Relaxed point defects in AgIrS2O8 (C2/m)

Each is one defect in a periodic cell, named by the atoms that it adds and removes. Nearby atoms may have rearranged, and its site needn't be the most stable one. Unless it was free, the lattice is the bulk crystal's, which may come from another functional.

Ag in place of one O atom (Ag9Ir8O63S16, charge -2, atomic moments summing to 2.8 μB), loosely relaxed in r2SCAN:
96
Lattice="-7.6899 0 -7.1859 -8.2533 0 7.4673 -0.2817 10.3291 7.3266" pbc="T T T"
O -7.769 1.475 -5.002
Ag -5.187 0 -4.63
O -9.994 0 -3.792
O -9.787 2.579 -3.118
O -7.944 1.442 -2.057
O -4.071 1.234 -1.992
O -8.074 3.85 -1.98
O -8.144 6.546 -1.971
O -12.055 1.218 -1.888
S -8.906 2.583 -1.931
S -12.944 0.003 -1.828
O -9.554 2.549 -0.655
O -5.817 5.481 -0.671
O -13.658 0.004 -0.584
O -5.382 0.001 -0.461
Ag -0.097 0.002 0
Ag -3.961 2.45 0.081
Ag -8.078 5.123 0.147
Ag -11.956 2.791 0.177
O -9.771 -0.001 0.662
O -2.388 0 0.925
O -6.293 2.769 0.942
O -6.355 7.802 0.994
O -14.33 2.519 1.135
O -10.339 5.101 1.051
S -10.658 0.011 1.786
O -11.522 1.221 1.784
S -3.09 0.001 2.183
O -3.994 1.223 2.203
O -7.736 1.328 2.174
S -6.967 2.615 2.197
O -3.858 3.91 2.212
S -3.051 5.185 2.173
O -7.885 6.436 2.25
S -7.069 7.706 2.234
O -7.98 3.718 2.346
S -11.025 5.145 2.316
O -4.006 6.327 2.274
O -8.047 8.852 2.322
S -15.042 2.618 2.376
O -11.981 4.004 2.411
O -11.831 6.421 2.358
O -6.139 2.621 3.419
O -2.19 5.21 3.375
O -10.167 5.114 3.521
O -6.249 7.715 3.46
O -14.222 2.61 3.602
Ir -0.17 5.208 3.693
Ir -4.13 2.574 3.752
Ir -8.145 5.119 3.832
Ir -4.194 7.802 3.753
Ir -8.015 10.327 3.787
Ir -12.166 2.522 3.888
Ir -12.104 7.757 3.898
O -6.062 0.003 4.125
O -2.155 7.838 4.078
O -10.126 2.48 4.21
O -6.125 5.135 4.203
O -10.071 7.751 4.21
O -14.091 5.193 4.343
O -8.285 1.357 5.24
S -1.275 7.815 5.246
O -4.341 3.928 5.281
O -8.366 6.472 5.349
O -8.221 8.879 5.267
O -4.348 9.095 5.338
S -9.252 2.509 5.383
O -8.44 3.784 5.358
O -12.322 6.413 5.431
S -9.191 7.744 5.397
O -12.339 9.116 5.439
S -5.291 10.328 5.425
S -5.33 5.082 5.461
S -13.298 5.246 5.603
O -4.521 6.296 5.578
O -12.476 4.04 5.712
O -1.875 7.889 6.55
O -9.857 2.426 6.684
O -6.1 4.83 6.653
O -9.837 7.783 6.672
Ag -4.23 7.881 7.413
Ag -7.873 10.325 7.359
Ag -8.359 5.202 7.476
Ag -12.232 7.545 7.514
O -6.571 7.563 8.269
O -10.623 5.234 8.373
O -11.853 9.164 9.094
S -7.247 7.713 9.523
O -8.02 8.998 9.502
O -4.277 9.107 9.531
O -8.166 3.89 9.578
O -8.257 6.607 9.671
O -10.288 10.313 10.465
O -6.422 7.709 10.747
Ir -8.334 10.328 11.025
O -8.571 8.976 12.572

Ag in place of one Ir atom (Ag9Ir7O64S16, charge -2), loosely relaxed in r2SCAN:
96
Lattice="-7.6899 0 -7.1859 -8.2533 0 7.4673 -0.2817 10.3291 7.3266" pbc="T T T"
O -7.574 1.554 -5.363
O -5.616 0.005 -3.23
O -9.792 2.566 -3.055
O -3.916 1.233 -2.076
S -4.823 0.002 -2.043
O -8.119 3.94 -1.956
O -8.027 6.582 -2.005
O -12.069 1.215 -1.887
S -8.988 2.69 -1.801
O -8.08 1.562 -1.693
O -5.472 0.002 -0.753
O -5.631 5.104 -0.746
O -9.77 2.867 -0.599
Ag -7.835 0 0.093
Ag -3.985 2.469 0.07
Ag -7.971 5.162 0.137
Ag -11.959 2.612 0.207
O -2.496 0.001 0.89
O -6.307 2.597 0.942
O -6.174 7.458 0.872
O -10.269 0.002 0.979
O -14.148 2.877 1.015
O -10.312 5.224 1.02
O -7.866 8.762 1.964
S -3.011 5.136 2.144
S -6.956 7.637 2.073
S -10.958 0 2.235
O -4.055 1.226 2.216
S -6.986 2.569 2.203
S -14.928 2.687 2.217
O -3.898 3.92 2.235
O -3.912 6.34 2.202
O -7.822 6.385 2.229
O -11.848 1.214 2.307
O -7.842 1.325 2.253
O -7.916 3.746 2.281
O -11.88 3.985 2.337
S -10.983 5.191 2.283
O -11.875 6.403 2.377
O -6.151 7.766 3.326
O -6.152 2.586 3.419
O -2.162 5.165 3.351
O -10.122 0 3.454
O -14.121 2.567 3.469
O -10.134 5.161 3.491
O -10.328 10.326 3.51
Ir -4.131 7.756 3.695
Ir -12.099 2.578 3.837
Ir -4.128 2.576 3.766
Ir -8.112 5.131 3.804
Ag -8.112 10.323 3.8
Ir -12.097 7.75 3.907
O -2.105 7.742 4.044
O -6.09 5.165 4.11
O -10.073 2.585 4.186
O -14.062 5.167 4.252
O -10.074 7.761 4.274
O -4.355 6.409 5.228
O -4.198 9.101 5.249
O -8.371 1.333 5.344
O -8.317 3.754 5.33
O -4.339 3.99 5.262
S -5.241 5.192 5.318
S -1.269 7.758 5.259
S -9.239 2.569 5.402
O -12.32 3.925 5.366
O -12.315 6.343 5.405
O -8.395 6.393 5.37
O -12.345 9.116 5.435
S -13.212 5.137 5.459
S -9.267 7.641 5.527
S -13.237 10.328 5.507
O -8.362 8.771 5.638
O -1.946 7.729 6.521
O -5.912 5.219 6.581
O -9.916 2.586 6.664
O -10.048 7.454 6.727
O -13.925 10.324 6.763
Ag -4.267 7.86 7.393
Ag -0.421 10.326 7.366
Ag -8.252 5.16 7.465
Ag -12.237 7.717 7.536
O -10.593 5.11 8.348
O -6.59 7.745 8.265
S -7.268 7.759 9.527
O -4.333 9.094 9.538
S -3.428 10.326 9.506
O -8.115 3.931 9.564
O -8.186 6.571 9.596
O -8.139 8.992 9.585
O -12.129 9.116 9.63
O -6.432 7.743 10.742
Ir -8.393 5.2 11.127
Ir -8.393 10.326 11.129
O -6.384 10.327 11.474
O -8.665 9.001 12.677

Ag in place of one Ir atom (Ag9Ir7O64S16, charge -1, atomic moments summing to 1 μB), loosely relaxed in r2SCAN:
96
Lattice="-7.6899 0 -7.1859 -8.2533 0 7.4673 -0.2817 10.3291 7.3266" pbc="T T T"
O -7.562 1.521 -5.32
O -9.983 0.005 -3.839
O -9.795 2.568 -3.06
O -3.949 1.225 -2.096
O -8.113 3.931 -1.957
O -8.027 6.58 -2.012
O -12.061 1.216 -1.893
S -8.991 2.686 -1.806
O -8.092 1.546 -1.707
O -5.49 0.004 -0.741
O -5.628 5.102 -0.748
O -9.771 2.862 -0.604
Ag -7.856 0.001 0.112
Ag -3.983 2.477 0.068
Ag -7.971 5.163 0.138
Ag -11.963 2.616 0.211
O -6.301 2.602 0.948
O -6.172 7.466 0.879
O -10.285 0.009 0.982
O -14.155 2.849 1.031
O -10.314 5.226 1.023
O -7.852 8.781 1.982
S -3.007 5.137 2.146
S -6.952 7.642 2.081
S -10.964 0.001 2.242
S -3.116 0.002 2.17
O -4.02 1.23 2.225
S -6.981 2.571 2.209
S -14.927 2.675 2.239
O -3.905 3.928 2.238
O -3.904 6.347 2.197
O -7.829 6.397 2.232
O -11.866 1.211 2.32
O -7.84 1.328 2.254
O -7.916 3.748 2.287
O -11.876 3.978 2.339
S -10.98 5.19 2.288
O -11.883 6.396 2.382
O -6.148 7.762 3.335
O -6.148 2.585 3.427
O -2.16 5.163 3.354
O -10.124 0.002 3.457
O -14.118 2.566 3.49
O -10.132 5.163 3.495
Ir -4.128 7.745 3.694
Ir -12.096 2.582 3.839
Ir -4.127 2.583 3.768
Ir -8.11 5.131 3.8
Ag -8.112 10.327 3.801
Ir -12.1 7.745 3.903
O -2.106 7.742 4.036
O -6.093 5.165 4.107
O -5.96 10.325 4.116
O -10.075 2.585 4.179
O -14.064 5.165 4.247
O -10.078 7.763 4.253
O -4.347 6.401 5.223
O -4.234 9.098 5.237
O -8.37 1.341 5.341
O -8.323 3.763 5.329
O -4.349 3.98 5.265
S -5.245 5.191 5.315
S -1.272 7.756 5.253
S -5.137 10.327 5.292
S -9.242 2.573 5.397
O -12.313 3.931 5.361
O -12.319 6.35 5.404
O -8.384 6.415 5.356
O -12.328 9.118 5.422
S -13.215 5.138 5.454
S -9.269 7.652 5.504
S -13.231 10.327 5.5
O -8.378 8.803 5.595
O -1.952 7.724 6.514
O -5.914 5.222 6.579
O -9.922 2.588 6.659
O -10.041 7.481 6.712
O -13.91 10.316 6.761
Ag -0.397 10.326 7.349
Ag -4.27 7.852 7.395
Ag -8.253 5.162 7.465
Ag -12.233 7.713 7.532
O -2.761 10.326 8.204
O -10.592 5.106 8.349
O -6.584 7.743 8.271
S -7.264 7.755 9.532
O -8.126 3.909 9.575
O -8.182 6.563 9.598
O -8.139 8.986 9.589
O -12.136 9.113 9.637
O -4.302 9.103 9.558
O -6.43 7.743 10.749
Ir -8.394 5.197 11.128
Ir -8.393 10.328 11.128
O -6.382 10.325 11.472
O -8.667 8.999 12.675

Ir in place of one O atom (Ag8Ir9O63S16, charge +1, atomic moments summing to 1.9 μB), loosely relaxed in r2SCAN:
96
Lattice="-7.6899 0 -7.1859 -8.2533 0 7.4673 -0.2817 10.3291 7.3266" pbc="T T T"
Ir -8.263 1.42 -5.631
O -5.896 0.012 -3.319
O -9.792 2.621 -3.221
S -5.089 0 -2.07
O -8.038 1.372 -2.146
O -7.978 3.776 -2.121
O -4.273 1.275 -2.032
S -8.906 2.599 -2.033
O -8.216 6.453 -1.951
O -11.974 1.225 -1.941
S -12.856 0.008 -1.839
O -9.541 2.602 -0.747
O -5.686 5.217 -0.718
O -13.442 0.016 -0.525
Ag -8.04 0.036 0.092
Ag -4.063 2.654 0.065
Ag -7.986 5.03 0.135
Ag -11.78 2.59 0.215
O -10.309 0.095 0.995
O -2.247 0.122 1.05
O -6.326 2.614 0.987
O -14.028 2.889 0.958
O -6.444 7.864 0.969
O -10.242 5.177 1.067
S -14.853 2.74 2.136
S -3.013 5.172 2.091
O -3.915 3.955 2.195
O -3.906 6.389 2.169
S -10.962 0.037 2.273
O -4.037 1.118 2.303
O -7.87 1.355 2.308
S -6.994 2.578 2.257
S -10.93 5.131 2.326
O -7.749 6.343 2.27
S -7.057 7.675 2.264
O -11.889 1.217 2.4
O -7.929 3.752 2.358
O -11.78 3.892 2.361
O -11.865 6.315 2.4
O -8.153 8.684 2.467
O -2.15 5.187 3.289
O -14.103 2.605 3.422
O -6.153 7.761 3.42
O -10.096 0.03 3.47
O -6.15 2.579 3.469
O -10.111 5.112 3.556
O -10.255 10.255 3.63
Ir -4.131 2.607 3.736
Ir -4.131 7.776 3.681
Ir -8.211 10.323 3.696
Ir -8.083 0.002 3.817
Ir -12.137 2.589 3.907
Ir -8.103 5.111 3.877
Ir -12.086 7.71 3.883
O -2.121 7.799 4.014
O -6.077 5.154 4.146
O -6.069 0 4.185
O -10.083 7.665 4.244
O -14.074 5.209 4.264
O -10.158 2.521 4.498
O -4.278 3.987 5.237
O -4.31 6.413 5.2
S -1.308 7.744 5.241
O -4.39 9.189 5.154
S -5.191 5.191 5.321
O -8.286 1.319 5.399
O -12.382 3.963 5.431
O -12.337 6.397 5.429
O -8.315 6.503 5.379
O -8.367 8.919 5.379
O -12.264 9.115 5.384
O -8.353 3.773 5.461
S -13.255 5.195 5.49
S -9.239 7.71 5.459
S -9.178 2.52 5.576
O -1.99 7.864 6.497
O -6.067 10.231 6.505
O -5.807 5.221 6.613
O -9.921 7.68 6.722
O -9.7 2.456 6.945
Ag -4.332 7.63 7.354
Ag -8.144 5.35 7.478
Ag -12.236 7.765 7.543
Ag -15.876 9.889 7.548
O -10.618 5.138 8.282
O -6.609 7.668 8.271
O -7.98 4.087 9.467
S -7.266 7.796 9.54
O -4.143 9.038 9.465
O -8.037 9.092 9.548
O -12.112 9.128 9.625
S -3.368 10.3 9.576
O -8.303 6.714 9.693
O -6.413 7.753 10.741
Ir -8.389 5.222 11.085
O -8.543 8.866 12.596

Ir in place of one O atom (Ag8Ir9O63S16, charge -1), loosely relaxed in r2SCAN:
96
Lattice="-7.6899 0 -7.1859 -8.2533 0 7.4673 -0.2817 10.3291 7.3266" pbc="T T T"
O -9.82 2.653 -3.179
S -5.086 0.006 -2.069
O -4.266 1.28 -2.062
O -8.111 1.37 -2.074
O -7.975 3.779 -2.121
S -8.928 2.621 -1.999
O -11.969 1.223 -1.943
O -8.295 6.453 -1.904
O -9.569 2.684 -0.711
O -5.666 5.231 -0.712
Ag -8.031 0.07 0.076
Ag -3.952 2.598 0.083
Ag -7.992 5.048 0.117
Ag -11.867 2.593 0.192
O -10.326 0.087 0.965
O -2.301 0.134 1.048
O -6.311 2.608 0.972
O -14.043 2.875 0.962
O -10.267 5.185 1.03
O -6.432 7.873 0.988
Ir -0.624 1.473 1.554
S -14.943 2.746 2.109
S -3.04 5.17 2.09
S -10.979 0.037 2.243
S -6.999 2.582 2.231
O -3.955 3.967 2.209
O -7.732 6.326 2.243
O -3.928 6.392 2.164
O -4.083 1.125 2.319
O -7.882 1.364 2.28
O -7.925 3.762 2.312
O -11.813 3.914 2.326
S -10.954 5.139 2.289
S -7.077 7.687 2.268
O -11.909 1.208 2.365
O -11.872 6.334 2.369
O -8.174 8.655 2.494
O -2.163 5.196 3.271
O -10.1 0.033 3.43
O -14.168 2.553 3.417
O -6.17 7.756 3.433
O -6.169 2.579 3.451
O -10.125 5.126 3.512
O -10.3 10.266 3.644
Ir -4.147 2.613 3.744
Ir -4.146 7.784 3.678
Ir -8.254 10.307 3.747
Ir -8.087 0.002 3.793
Ir -8.119 5.112 3.85
Ir -12.186 2.591 3.866
Ir -12.078 7.71 3.872
O -2.135 7.825 4.011
O -6.2 10.327 4.052
O -6.071 0 4.2
O -6.092 5.149 4.151
O -14.084 5.235 4.276
O -10.08 7.669 4.271
O -10.164 2.539 4.355
O -4.272 4.02 5.23
O -4.343 6.441 5.209
S -1.326 7.771 5.245
O -4.379 9.192 5.154
O -8.31 1.357 5.325
S -5.205 5.204 5.325
O -8.405 3.785 5.422
O -12.408 3.949 5.409
O -12.314 6.379 5.415
O -8.342 6.45 5.389
O -12.246 9.106 5.367
S -9.235 2.526 5.485
S -13.252 5.194 5.485
S -9.261 7.665 5.511
O -8.391 8.852 5.518
S -13.121 10.326 5.487
O -2.025 7.947 6.486
O -6.017 10.244 6.537
O -5.819 5.223 6.615
O -9.994 7.552 6.744
O -9.832 2.456 6.809
O -13.674 10.315 6.81
Ag -4.346 7.731 7.343
Ag -8.2 5.26 7.462
Ag -12.317 7.75 7.532
Ag -15.832 9.993 7.569
O -10.667 5.122 8.271
O -6.621 7.624 8.264
O -7.823 4.234 9.448
S -7.273 7.795 9.531
O -7.994 9.12 9.511
O -4.179 9.051 9.479
O -12.118 9.123 9.609
S -3.387 10.319 9.584
O -8.342 6.769 9.732
O -6.404 7.757 10.722
Ir -8.395 5.244 11.095
O -8.524 8.848 12.562

Ir in place of one O atom (Ag8Ir9O63S16, charge -3, atomic moments summing to 1.9 μB), loosely relaxed in r2SCAN:
96
Lattice="-7.6899 0 -7.1859 -8.2533 0 7.4673 -0.2817 10.3291 7.3266" pbc="T T T"
O -7.656 1.452 -5.119
O -9.788 2.586 -3.251
O -7.906 1.446 -2.256
S -8.905 2.528 -2.062
O -12.035 1.173 -2.001
O -8.133 3.84 -1.996
O -8.136 6.551 -1.966
S -12.993 0.023 -1.905
O -4.055 1.25 -1.643
O -9.569 2.384 -0.804
O -13.728 0.106 -0.68
O -5.849 5.346 -0.605
Ag -7.913 0.02 -0.132
Ag -8.193 5.064 0.14
Ag -12.042 2.707 0.225
Ag -3.83 2.74 0.155
O -6.274 2.727 0.901
O -6.192 7.655 0.999
O -10.484 4.917 1.108
O -14.209 2.653 1.196
O -10.488 1.81 1.642
S -10.616 0.375 1.717
O -3.951 1.223 2.124
O -7.713 1.267 2.094
S -6.966 2.568 2.142
S -3.069 5.274 2.194
O -7.844 6.387 2.219
S -6.969 7.633 2.204
O -7.918 8.804 2.191
O -7.99 3.658 2.301
O -3.974 4.06 2.262
O -3.917 6.495 2.263
S -14.991 2.647 2.396
S -11.107 5.026 2.408
O -11.843 6.356 2.418
O -12.102 3.958 2.627
Ir -5.17 10.316 3.308
O -6.155 2.583 3.377
O -2.198 5.232 3.39
O -6.236 7.614 3.481
O -10.286 10.296 3.521
O -10.165 5.016 3.551
Ir -7.927 10.285 3.62
Ir -4.141 2.564 3.695
O -14.284 2.677 3.686
Ir -0.167 5.208 3.7
Ir -8.134 5.065 3.796
Ir -12.149 7.743 3.923
Ir -4.218 7.892 3.871
O -6.097 0.004 4.04
Ir -12.281 2.414 4.124
O -10.108 7.683 4.15
O -6.109 5.107 4.194
O -2.196 7.85 4.167
O -10.252 2.371 4.375
O -14.093 5.198 4.407
O -8.214 8.816 5.111
O -8.266 1.347 5.17
O -8.497 3.76 5.339
O -4.419 3.783 5.301
O -8.377 6.418 5.294
S -9.181 7.707 5.303
S -1.256 7.825 5.283
S -9.251 2.456 5.43
O -12.426 9.11 5.438
S -5.147 10.274 5.407
S -5.328 5.002 5.459
O -4.423 6.134 5.59
O -12.489 6.586 5.579
O -4.254 9.008 5.611
O -12.315 4.218 5.696
S -13.301 5.302 5.671
O -6.082 10.202 6.528
O -6.143 4.802 6.632
O -9.808 7.768 6.59
O -1.779 7.9 6.621
O -9.707 2.352 6.794
Ag -0.383 10.318 7.319
Ag -8.382 5.192 7.47
Ag -4.156 7.642 7.5
Ag -12.078 8.02 7.724
O -10.278 9.996 7.931
O -2.664 10.234 8.238
O -6.558 7.499 8.287
O -10.639 5.239 8.391
O -12.343 10.277 8.973
O -8.022 8.989 9.435
S -7.263 7.701 9.516
O -4.308 9.086 9.529
S -3.37 10.291 9.492
O -8.196 3.874 9.597
O -8.294 6.616 9.685
O -10.359 10.205 10.368
O -6.468 7.718 10.761
Ir -8.388 10.309 10.957
O -8.568 8.987 12.545

Ir in place of one O atom (Ag8Ir9O63S16, charge -2, atomic moments summing to 0.9 μB), loosely relaxed in r2SCAN:
96
Lattice="-7.6899 0 -7.1859 -8.2533 0 7.4673 -0.2817 10.3291 7.3266" pbc="T T T"
O -7.635 1.441 -5.14
O -9.774 2.583 -3.25
O -7.896 1.429 -2.255
O -11.968 1.136 -2.056
S -8.895 2.525 -2.061
O -8.125 3.833 -2
O -8.147 6.546 -1.965
S -12.964 0.022 -1.921
O -4.144 1.268 -1.612
O -9.548 2.369 -0.799
O -13.673 0.142 -0.682
O -5.797 5.278 -0.635
Ag -7.995 0.011 -0.102
Ag -8.174 5.047 0.141
Ag -12.02 2.713 0.202
Ag -3.833 2.811 0.166
O -6.267 2.697 0.899
O -6.175 7.626 1
O -10.502 4.877 1.111
O -14.2 2.684 1.205
O -10.535 1.785 1.663
S -10.655 0.352 1.769
O -3.825 1.226 2.128
O -7.73 1.27 2.111
S -6.96 2.559 2.143
S -3.081 5.31 2.21
O -7.874 6.417 2.223
S -6.966 7.63 2.193
O -7.867 8.848 2.158
O -7.973 3.665 2.288
O -3.988 4.097 2.272
O -3.923 6.54 2.294
S -15.002 2.67 2.387
S -11.119 5.001 2.413
O -11.845 6.34 2.414
O -12.121 3.938 2.641
O -6.14 2.571 3.371
O -2.206 5.245 3.401
Ir -5.234 10.313 3.357
O -6.257 7.618 3.488
O -10.1 10.29 3.46
O -10.175 5.002 3.552
Ir -7.92 10.303 3.607
Ir -4.122 2.566 3.683
O -14.33 2.702 3.7
Ir -0.178 5.215 3.695
Ir -8.146 5.063 3.785
Ir -12.124 7.74 3.916
Ir -4.256 7.905 3.917
O -6.097 0.007 4.043
O -10.085 7.69 4.131
Ir -12.357 2.409 4.152
O -6.122 5.106 4.167
O -2.232 7.85 4.2
O -10.315 2.361 4.397
O -14.102 5.207 4.372
O -8.186 8.836 5.086
O -8.312 1.346 5.185
O -8.528 3.758 5.323
O -4.46 3.759 5.294
O -8.362 6.431 5.279
S -9.158 7.721 5.282
S -1.27 7.818 5.302
S -9.294 2.463 5.436
S -5.339 5.003 5.428
O -12.422 9.092 5.435
O -4.406 6.123 5.52
O -12.476 6.561 5.55
S -5.208 10.272 5.471
O -12.292 4.188 5.583
S -13.288 5.28 5.617
O -4.306 9.019 5.662
O -6.14 4.848 6.614
O -9.778 7.803 6.571
O -1.783 7.881 6.644
O -6.146 10.201 6.578
O -9.743 2.382 6.804
Ag -8.296 0.005 7.408
Ag -8.392 5.221 7.461
Ag -4.143 7.569 7.508
Ag -12.055 7.974 7.687
O -10.352 9.951 7.979
O -2.596 10.224 8.187
O -6.547 7.521 8.292
O -10.662 5.293 8.401
O -12.384 10.245 9.08
S -7.251 7.712 9.524
O -8.018 8.996 9.452
S -3.262 10.292 9.456
O -8.229 3.872 9.589
O -4.209 9.11 9.553
O -8.281 6.622 9.685
O -10.375 10.205 10.416
O -6.447 7.727 10.764
Ir -8.394 10.309 10.975
O -8.583 8.979 12.555

Ir in place of one Ag atom (Ag7Ir9O64S16, charge +2), loosely relaxed in r2SCAN:
96
Lattice="-7.6899 0 -7.1859 -8.2533 0 7.4673 -0.2817 10.3291 7.3266" pbc="T T T"
O -7.413 1.264 -5.439
Ir -7.687 0 -3.773
O -9.794 2.533 -3.196
O -7.895 1.381 -2.264
O -4.086 1.221 -2.061
S -8.886 2.491 -2.034
O -8.102 3.79 -2.007
O -7.939 6.651 -2.031
O -12.204 1.204 -1.805
O -5.665 5.128 -0.781
O -9.495 2.316 -0.743
O -13.84 0.009 -0.457
Ag -4.211 2.675 0.041
Ag -7.971 4.951 0.141
Ag -11.738 2.675 0.23
O -6.286 7.453 0.775
O -14.262 2.875 0.916
O -6.451 2.328 1.015
O -10.276 5.14 1.054
O -7.695 9.059 1.893
S -6.934 7.659 2.026
O -3.722 1.215 2.067
S -14.909 2.664 2.167
O -3.861 3.914 2.224
S -2.992 5.16 2.175
O -3.913 6.356 2.239
O -11.856 1.221 2.332
S -7.058 2.49 2.308
O -7.854 3.783 2.291
S -10.962 5.167 2.312
O -8.005 6.652 2.309
O -11.882 3.969 2.374
O -11.833 6.412 2.365
O -8.038 1.369 2.532
O -6.126 7.762 3.246
O -9.97 10.323 3.347
O -14.095 2.56 3.384
O -2.167 5.179 3.401
O -6.15 2.535 3.469
O -10.137 5.147 3.538
Ir -4.125 2.539 3.727
Ir -0.145 5.161 3.66
Ir -4.129 7.757 3.729
Ir -8.115 5.161 3.802
Ir -12.098 2.57 3.869
Ir -12.102 7.784 3.871
O -5.973 10.328 3.963
O -6.09 5.177 4.065
O -10.077 7.789 4.133
O -14.063 5.144 4.204
O -2.131 7.764 4.215
O -6.258 0 4.254
O -10.1 2.562 4.353
O -8.188 8.955 5.069
O -4.395 3.911 5.236
O -4.343 6.355 5.223
O -8.22 3.672 5.296
S -5.264 5.159 5.289
O -8.375 6.54 5.312
S -9.169 7.834 5.294
O -4.37 9.102 5.268
S -5.259 10.327 5.262
O -12.31 3.969 5.361
S -13.234 5.162 5.428
O -12.367 6.411 5.377
S -1.32 7.658 5.434
O -12.503 9.108 5.533
S -9.29 2.664 5.572
S -13.372 10.327 5.587
O -8.531 1.264 5.712
O -5.948 5.188 6.549
O -6.036 10.328 6.464
O -9.776 7.999 6.587
O -1.969 7.452 6.684
O -9.941 2.868 6.822
Ir -0.28 10.324 7.323
Ag -4.494 7.651 7.371
Ag -8.25 5.371 7.464
Ag -8.252 10.326 7.465
Ag -12.015 7.649 7.559
O -2.385 10.315 8.055
O -6.733 8.003 8.343
O -10.558 5.192 8.384
O -10.47 10.325 8.463
S -3.133 10.326 9.339
O -4.022 9.121 9.404
O -8.29 3.67 9.637
O -8.127 6.534 9.615
S -7.341 7.832 9.636
O -12.14 9.103 9.659
S -11.247 10.326 9.664
O -8.327 8.945 9.867
O -6.434 7.79 10.798
O -10.536 10.326 10.965
Ir -8.543 10.326 11.375
O -8.813 9.058 13.04

Ir in place of one Ag atom (Ag7Ir9O64S16, charge +1, atomic moments summing to 0.9 μB), loosely relaxed in r2SCAN:
96
Lattice="-7.6899 0 -7.1859 -8.2533 0 7.4673 -0.2817 10.3291 7.3266" pbc="T T T"
O -7.456 1.28 -5.425
Ir -7.75 0.002 -3.78
O -9.797 2.56 -3.209
O -7.922 1.388 -2.271
O -4.121 1.216 -2.066
S -8.901 2.505 -2.039
O -8.109 3.799 -2.002
O -7.938 6.642 -2.04
O -12.037 1.213 -1.911
O -5.666 5.105 -0.76
O -9.514 2.332 -0.749
O -13.522 -0.001 -0.471
Ag -4.15 2.612 0.067
Ag -7.971 5 0.14
Ag -11.796 2.614 0.205
O -6.303 7.464 0.786
O -14.279 2.864 0.927
O -6.431 2.344 1.021
O -10.279 5.114 1.033
O -7.742 9.042 1.91
S -6.956 7.675 2.036
O -3.905 1.215 2.183
S -14.929 2.648 2.177
O -3.878 3.959 2.203
S -2.995 5.186 2.153
O -3.901 6.392 2.219
O -11.823 1.217 2.338
S -7.044 2.503 2.312
O -7.848 3.79 2.284
S -10.966 5.138 2.291
O -11.852 6.363 2.347
O -8.005 6.641 2.313
O -11.87 3.93 2.354
O -8.012 1.375 2.534
O -6.131 7.781 3.246
O -10.062 10.326 3.337
O -14.1 2.542 3.385
O -2.165 5.195 3.377
O -6.148 2.561 3.481
O -10.135 5.128 3.515
Ir -4.127 2.582 3.731
Ir -0.143 5.161 3.659
Ir -4.128 7.762 3.73
Ir -8.115 5.162 3.8
Ir -12.097 2.564 3.869
Ir -12.101 7.742 3.871
O -6.026 10.328 3.972
Ir -8.194 -0.001 4.056
O -6.092 5.196 4.087
O -10.079 7.762 4.12
O -14.064 5.128 4.227
O -2.126 7.781 4.216
O -10.096 2.542 4.353
O -8.215 8.949 5.064
O -4.357 6.394 5.245
O -8.221 3.684 5.289
O -4.375 3.96 5.256
S -5.26 5.186 5.31
O -8.379 6.532 5.318
S -9.182 7.819 5.289
O -4.403 9.107 5.262
S -5.297 10.326 5.26
O -12.323 3.932 5.381
S -13.231 5.137 5.449
O -12.35 6.366 5.4
S -1.299 7.674 5.425
O -12.32 9.109 5.419
S -13.2 10.327 5.545
S -9.269 2.648 5.563
O -8.485 1.282 5.697
O -6.066 10.328 6.469
O -5.947 5.211 6.569
O -9.795 7.98 6.58
O -1.952 7.46 6.675
O -9.924 2.858 6.813
Ir -0.282 10.322 7.322
Ag -4.431 7.712 7.396
Ag -8.253 5.323 7.464
Ag -12.076 7.712 7.535
Ag -8.254 10.326 7.463
O -2.704 10.324 8.072
O -10.559 5.216 8.362
O -6.712 7.989 8.351
O -10.442 10.325 8.459
S -3.307 10.326 9.383
O -4.19 9.111 9.512
O -8.291 3.68 9.644
O -8.12 6.526 9.606
S -7.325 7.818 9.64
O -12.106 9.108 9.665
S -11.211 10.326 9.667
O -8.302 8.938 9.873
O -6.431 7.763 10.811
O -10.482 10.326 10.956
O -6.446 10.327 11.591
O -8.77 9.042 13.021
